Relaxed surfaces of Ni2PdSb6 (P-31m)

Miller indices refer to the conventional cell with roughly a = 6.8 Å, c = 5.1 Å. A slab's termination, or an adsorbate's site, needn't be the most stable one. Unless it was free, the lattice is the bulk crystal's, which may come from another functional.

A (0001) slab with Pd2Sb16 beyond the crystal's formula (4 Ni, 4 Pd and 28 Sb atoms), relaxed in r2SCAN+rVV10:
36
Lattice="6.6941 0 0 0 11.5945 0 0 0 27.1183" pbc="T T F"
Sb 3.328 1.707 8.177
Sb 6.675 4.09 8.177
Sb 5.584 2.058 9.822
Sb 2.237 3.739 9.822
Sb 5.918 6.314 9.813
Sb 1.965 7.85 9.821
Sb 5.312 9.542 9.821
Sb 2.571 11.078 9.813
Pd 3.396 5.849 10.993
Pd 0.048 11.543 10.993
Sb 1.309 2.077 12.124
Sb 4.656 3.72 12.124
Sb 0.917 5.877 12.206
Sb 4.503 7.975 12.214
Sb 1.156 9.417 12.214
Sb 4.264 11.515 12.206
Ni 3.43 1.946 13.48
Ni 0.082 3.851 13.48
Ni 6.612 7.744 13.638
Ni 3.265 9.648 13.638
Sb 2.43 0.08 14.912
Sb 5.538 2.178 14.904
Sb 2.191 3.62 14.904
Sb 5.777 5.718 14.912
Sb 2.038 7.874 14.995
Sb 5.385 9.517 14.995
Pd 6.646 0.052 16.125
Pd 3.299 5.746 16.125
Sb 4.123 0.516 17.305
Sb 1.382 2.053 17.297
Sb 4.729 3.745 17.297
Sb 0.776 5.281 17.305
Sb 4.457 7.856 17.296
Sb 1.11 9.536 17.296
Sb 0.019 7.504 18.941
Sb 3.366 9.887 18.941

A (0001) slab with PdSb6 beyond the crystal's formula (4 Ni, 3 Pd and 18 Sb atoms), relaxed in r2SCAN+rVV10:
25
Lattice="6.6941 0 0 -3.347 5.7972 0 0 0 26.8308" pbc="T T F"
Sb 2.399 0.281 7.065
Sb -0.95 2.21 7.064
Sb 1.856 3.214 7.079
Pd 0.009 0.01 8.358
Sb 4.217 0.013 9.402
Sb -2.098 3.655 9.394
Sb 1.191 2.077 9.605
Ni 3.383 1.918 10.879
Ni -0.039 3.888 10.879
Sb 2.449 0.009 12.233
Sb 2.149 3.727 12.183
Sb -1.243 2.168 12.273
Pd 0 0.039 13.415
Sb 4.246 0.009 14.598
Sb 1.243 2.168 14.558
Sb -2.149 3.727 14.648
Ni 3.311 1.918 15.952
Ni 0.039 3.888 15.952
Sb -1.191 2.077 17.226
Sb 2.477 0.013 17.429
Sb 2.098 3.655 17.437
Pd 6.686 0.01 18.473
Sb 4.295 0.281 19.766
Sb 0.95 2.21 19.767
Sb -1.856 3.214 19.751

A (0001) slab with Pd2Sb12 beyond the crystal's formula (8 Ni, 6 Pd and 36 Sb atoms), relaxed in r2SCAN+rVV10:
50
Lattice="6.6941 0 0 0 11.5945 0 0 0 32.1961" pbc="T T F"
Sb 6.6 3.924 8.299
Sb 5.112 2.043 9.842
Sb 2.365 3.637 9.767
Sb 5.782 6.223 9.831
Sb 2.424 8.111 9.761
Sb 5.193 9.276 9.909
Pd 3.363 5.844 11.009
Pd 6.489 11.581 11.08
Sb 1.249 2.06 12.004
Sb 0.929 5.853 12.112
Sb 1.263 9.534 12.084
Sb 4.556 3.714 12.19
Sb 4.511 7.874 12.343
Sb 4.209 11.528 12.353
Ni 0.04 3.86 13.454
Ni 3.311 1.938 13.553
Ni 0.06 7.749 13.558
Ni 3.3 9.64 13.67
Sb 5.515 2.088 14.811
Sb 2.102 3.704 14.88
Sb 5.817 5.789 14.881
Sb 5.51 9.482 14.916
Sb 2.418 0.014 14.95
Sb 2.09 7.926 15.002
Pd 0 0 16.098
Pd 3.347 5.797 16.098
Sb 4.604 3.669 17.194
Sb 4.276 11.581 17.246
Sb 1.185 2.112 17.28
Sb 0.878 5.805 17.315
Sb 4.592 7.89 17.316
Sb 1.179 9.506 17.385
Ni 3.394 1.955 18.527
Ni 6.634 3.845 18.638
Ni 3.383 9.657 18.644
Ni 6.654 7.734 18.742
Sb 2.485 0.067 19.843
Sb 2.183 3.72 19.853
Sb 2.138 7.88 20.006
Sb 5.431 2.06 20.112
Sb 5.765 5.741 20.084
Sb 5.445 9.535 20.192
Pd 0.205 0.013 21.117
Pd 3.331 5.751 21.187
Sb 1.501 2.318 22.287
Sb 4.27 3.483 22.435
Sb 0.913 5.372 22.365
Sb 4.33 7.957 22.43
Sb 1.582 9.551 22.354
Sb 0.094 7.67 23.898

A (0001) slab with Ni2Sb8 beyond the crystal's formula (4 Ni, 1 Pd and 14 Sb atoms), relaxed in r2SCAN+rVV10:
19
Lattice="6.6941 0 0 -3.347 5.7972 0 0 0 24.4356" pbc="T T F"
Sb 0 0 7.207
Sb 4.023 0 8.247
Sb 1.336 2.313 8.247
Sb -2.011 3.484 8.247
Ni 3.347 1.932 9.734
Ni 0 3.865 9.734
Sb 2.41 0 11.018
Sb -1.205 2.087 11.018
Sb 2.142 3.71 11.018
Pd 0 0 12.218
Sb 4.284 0 13.417
Sb 1.205 2.087 13.417
Sb -2.142 3.71 13.417
Ni 3.347 1.932 14.701
Ni 0 3.865 14.701
Sb 2.671 0 16.188
Sb -1.336 2.313 16.188
Sb 2.011 3.484 16.188
Sb 0 0 17.229

A (0001) slab with PdSb2 beyond the crystal's formula (4 Ni, 3 Pd and 14 Sb atoms), relaxed in r2SCAN+rVV10:
21
Lattice="6.6941 0 0 -3.347 5.7972 0 0 0 26.8308" pbc="T T F"
Sb 3.51 2.481 8.388
Sb -0.556 3.997 8.388
Sb 1.03 1.65 9.69
Sb 1.403 5.73 9.69
Pd -2.623 4.544 10.111
Ni 3.384 1.881 10.878
Ni 0.026 3.807 10.878
Sb 2.2 3.694 12.134
Sb -0.952 5.739 12.134
Sb -1.229 2.129 12.233
Pd 0 0 13.415
Sb -2.118 3.668 14.598
Sb 4.299 0.058 14.697
Sb 1.147 2.104 14.697
Ni 3.321 1.99 15.952
Ni -0.037 3.916 15.952
Pd -0.724 1.254 16.72
Sb 1.944 0.067 17.141
Sb 2.317 4.147 17.141
Sb 3.903 1.8 18.443
Sb -0.163 3.317 18.443

A (0001) slab with Sb12 beyond the crystal's formula (8 Ni, 4 Pd and 36 Sb atoms), relaxed in r2SCAN+rVV10:
48
Lattice="6.6941 0 0 0 11.5945 0 0 0 26.8308" pbc="T T F"
Sb 4.875 2.547 6.872
Sb 4.875 9.048 6.872
Sb 2.237 3.695 7.041
Sb 2.237 7.899 7.041
Sb 5.672 5.797 7.069
Sb 3.421 0 7.155
Pd 3.308 5.797 8.389
Sb 1.301 2.146 9.424
Sb 0.822 5.797 9.385
Sb 1.301 9.449 9.424
Sb 4.518 3.678 9.497
Sb 4.518 7.916 9.497
Sb 4.565 0 9.746
Ni 0.016 3.868 10.836
Ni 0.016 7.726 10.836
Ni 3.355 1.931 10.921
Ni 3.355 9.664 10.921
Sb 2.435 0 12.224
Sb 2.11 3.682 12.213
Sb 5.805 5.797 12.218
Sb 2.11 7.912 12.213
Sb 5.509 2.159 12.252
Sb 5.509 9.435 12.252
Pd 0 0 13.415
Pd 3.347 5.797 13.415
Sb 4.259 0 14.607
Sb 1.186 2.159 14.579
Sb 4.584 3.682 14.617
Sb 0.889 5.797 14.613
Sb 4.584 7.912 14.617
Sb 1.186 9.435 14.579
Ni 3.339 1.931 15.91
Ni 3.339 9.664 15.91
Ni 6.678 3.868 15.995
Ni 6.678 7.726 15.995
Sb 2.129 0 17.085
Sb 2.176 3.678 17.334
Sb 2.176 7.916 17.334
Sb 5.393 2.146 17.407
Sb 5.872 5.797 17.446
Sb 5.393 9.449 17.407
Pd 3.386 5.797 18.441
Sb 3.273 0 19.675
Sb 4.457 3.695 19.79
Sb 1.022 5.797 19.762
Sb 4.457 7.899 19.79
Sb 1.82 2.547 19.958
Sb 1.82 9.048 19.958

A (0001) slab with Pd2Sb14 beyond the crystal's formula (8 Ni, 6 Pd and 38 Sb atoms), relaxed in r2SCAN+rVV10:
52
Lattice="6.6941 0 0 0 11.5945 0 0 0 32.1961" pbc="T T F"
Sb 5.294 0 8.55
Sb 2.581 0 9.75
Sb 5.856 2.706 9.653
Sb 5.577 5.797 9.724
Sb 5.856 8.888 9.653
Sb 2.075 3.231 9.857
Sb 2.075 8.363 9.857
Pd 6.617 0 10.911
Pd 3.214 5.797 10.992
Sb 0.771 5.797 12.035
Sb 4.234 0 12.153
Sb 4.551 3.72 12.163
Sb 4.551 7.874 12.163
Sb 1.138 2.035 12.288
Sb 1.138 9.559 12.288
Ni 3.36 1.919 13.564
Ni 6.661 3.889 13.563
Ni 6.661 7.705 13.563
Ni 3.36 9.676 13.564
Sb 2.45 0 14.912
Sb 5.452 2.143 14.949
Sb 2.131 3.708 14.872
Sb 5.789 5.797 14.925
Sb 2.131 7.886 14.872
Sb 5.452 9.452 14.949
Pd 0 0 16.098
Pd 3.347 5.797 16.098
Sb 1.242 2.143 17.247
Sb 1.242 9.452 17.247
Sb 4.244 0 17.284
Sb 4.564 3.708 17.324
Sb 0.905 5.797 17.271
Sb 4.564 7.886 17.324
Ni 3.334 1.919 18.632
Ni 0.033 3.889 18.633
Ni 0.033 7.705 18.633
Ni 3.334 9.676 18.632
Sb 5.556 2.035 19.908
Sb 5.556 9.559 19.908
Sb 2.46 0 20.043
Sb 2.143 3.72 20.033
Sb 2.143 7.874 20.033
Sb 5.923 5.797 20.161
Pd 3.48 5.797 21.204
Pd 0.077 0 21.285
Sb 4.62 3.231 22.339
Sb 4.62 8.363 22.339
Sb 4.113 0 22.447
Sb 0.838 2.706 22.543
Sb 1.117 5.797 22.473
Sb 0.838 8.888 22.543
Sb 1.4 0 23.646

A (0001) slab with Ni2Sb6 beyond the crystal's formula (6 Ni, 2 Pd and 18 Sb atoms), relaxed in r2SCAN+rVV10:
26
Lattice="6.6941 0 0 -3.347 5.7972 0 0 0 27.1183" pbc="T T F"
Sb 4.572 0 7.361
Sb 1.061 1.838 7.361
Sb -2.286 3.959 7.361
Ni 3.347 1.932 8.496
Ni 0 3.865 8.496
Sb 2.307 0 9.72
Sb -1.154 1.998 9.72
Sb 2.193 3.799 9.72
Pd 0 0 11.136
Sb 4.266 0 12.233
Sb 1.214 2.102 12.233
Sb -2.133 3.695 12.233
Ni 3.347 1.932 13.559
Ni 0 3.865 13.559
Sb 2.428 0 14.886
Sb -1.214 2.102 14.886
Sb 2.133 3.695 14.886
Pd 0 0 15.982
Sb 4.387 0 17.398
Sb 1.154 1.998 17.398
Sb -2.193 3.799 17.398
Ni 3.347 1.932 18.622
Ni 0 3.865 18.622
Sb 2.122 0 19.757
Sb -1.061 1.838 19.757
Sb 2.286 3.959 19.757
